Relaxed point defects in In2Sn3S7 (P21/m)

Each is one defect in a periodic cell, named by the atoms that it adds and removes. Nearby atoms may have rearranged, and its site needn't be the most stable one. Unless it was free, the lattice is the bulk crystal's, which may come from another functional.

Sn in place of one In atom (In23S84Sn37, charge +1), relaxed in r2SCAN:
144
Lattice="-7.9516 0 -12.746 11.5295 -11.3729 0.0016 -11.5295 -11.3729 -0.0016" pbc="T T T"
Sn -11.492 -16.091 -12.556
Sn -11.483 -12.305 -12.567
Sn -0.077 -12.325 -12.574
Sn -11.481 -8.521 -12.566
Sn -0.078 -8.507 -12.573
Sn -11.49 -4.736 -12.555
S -6.557 -16.124 -11.962
S -6.567 -12.318 -11.967
S -6.565 -8.524 -11.968
S -6.553 -4.717 -11.963
S -6.615 -19.959 -11.911
S -6.616 -0.881 -11.91
In -8.19 -18.01 -11.154
S -12.982 -10.423 -11.15
Sn 3.288 -10.423 -11.186
In -8.188 -2.838 -11.155
S -12.981 -14.224 -11.143
In -8.183 -14.228 -11.148
S -1.449 -14.194 -11.12
In -8.194 -10.424 -11.147
S -1.494 -10.427 -11.145
S -1.449 -6.655 -11.118
S -12.979 -6.623 -11.142
In -8.18 -6.619 -11.149
S -9.827 -16.133 -10.435
S -9.824 -12.33 -10.436
S 1.687 -12.281 -10.446
S 1.686 -8.573 -10.445
S -9.823 -8.522 -10.437
S -9.825 -4.72 -10.435
S -4.165 -19.897 -9.359
S -15.693 -12.32 -9.362
S -4.188 -12.318 -9.351
S -4.188 -8.526 -9.352
S -4.168 -4.733 -9.351
S -4.169 -16.11 -9.349
Sn -1.358 -16.123 -9.164
Sn -12.874 -12.318 -9.19
Sn -1.419 -12.317 -9.153
Sn -12.876 -8.535 -9.189
Sn -1.419 -8.54 -9.153
Sn -1.358 -4.73 -9.164
S -7.346 -18.013 -8.573
S -7.339 -14.221 -8.566
S -7.34 -10.424 -8.565
S 4.177 -10.425 -8.611
S -7.338 -6.628 -8.567
S -7.346 -2.834 -8.573
Sn -4.834 -21.794 -7.803
Sn -4.859 -18.008 -7.789
In -9.032 -16.114 -7.76
Sn -4.863 -14.22 -7.782
In -9.031 -12.323 -7.763
In 2.497 -12.319 -7.751
Sn -4.869 -10.421 -7.78
In -9.031 -8.528 -7.763
In 2.498 -8.532 -7.75
Sn -4.862 -6.622 -7.784
In -9.03 -4.737 -7.76
Sn -4.858 -2.834 -7.791
S -10.778 -14.219 -7.515
S 0.756 -14.208 -7.521
S -10.772 -10.426 -7.513
S 0.762 -10.426 -7.49
S -10.778 -6.633 -7.516
S 0.755 -6.645 -7.521
S -2.517 -18.006 -6.688
S -2.514 -14.214 -6.691
S -14.038 -10.423 -6.678
S -2.518 -10.424 -6.694
S -2.514 -6.633 -6.692
S -2.516 -2.84 -6.688
S -5.451 -19.919 -6.062
S -5.452 -16.118 -6.054
S 6.078 -12.31 -6.061
S -5.452 -4.736 -6.055
S -5.448 -12.325 -6.047
S -5.448 -8.529 -6.048
S -8.725 -16.116 -5.221
S 2.804 -16.107 -5.22
S -8.716 -12.328 -5.225
S 2.82 -12.327 -5.217
S -8.716 -8.522 -5.225
S 2.819 -8.524 -5.217
In 1.06 -18.008 -4.975
Sn -3.107 -16.122 -4.952
In -10.469 -14.217 -4.976
In 1.056 -14.217 -4.978
Sn -3.101 -12.33 -4.955
In -10.453 -10.426 -4.973
In 1.072 -10.426 -4.957
Sn -3.101 -8.53 -4.956
In 1.056 -6.635 -4.978
Sn -3.106 -4.736 -4.953
Sn -3.105 -19.902 -4.948
Sn -3.106 -0.956 -4.948
S -0.624 -19.91 -4.162
S -0.628 -16.116 -4.167
S -12.155 -12.317 -4.164
S -0.626 -12.325 -4.17
S -0.626 -8.529 -4.17
S -0.628 -4.738 -4.166
Sn -6.632 -18.017 -3.56
Sn -6.588 -14.217 -3.597
Sn 4.897 -14.202 -3.561
Sn -6.561 -10.424 -3.625
Sn -6.588 -6.63 -3.6
Sn 4.936 -10.422 -3.547
S -3.804 -18.011 -3.383
S -3.785 -14.224 -3.388
S -3.776 -10.429 -3.392
S 7.752 -10.428 -3.373
S -3.786 -6.633 -3.389
S -3.802 -2.846 -3.383
S 1.871 -18.019 -2.294
S -9.657 -14.202 -2.295
S 1.862 -14.226 -2.294
S -9.681 -10.424 -2.295
S 1.859 -10.424 -2.297
S 1.864 -6.622 -2.294
In 0.223 -19.895 -1.59
S -6.512 -16.086 -1.577
In 0.221 -16.129 -1.579
S 5.013 -16.139 -1.577
In -11.307 -12.333 -1.593
S -6.474 -12.308 -1.644
In 0.221 -12.328 -1.586
S 5.027 -12.329 -1.596
S -6.477 -8.543 -1.643
In 0.222 -8.526 -1.587
S 5.029 -8.524 -1.594
In 0.224 -4.725 -1.579
S -1.408 -21.804 -0.755
S -1.394 -18.027 -0.765
S -1.398 -14.233 -0.766
S -1.398 -10.43 -0.771
S -1.396 -6.627 -0.767
S -1.392 -2.834 -0.766
Sn 3.609 -17.993 -0.229
Sn -7.919 -14.247 -0.227
Sn 3.512 -14.221 -0.162
Sn -7.905 -10.435 -0.232
Sn 3.519 -10.437 -0.168
Sn 3.514 -6.65 -0.161
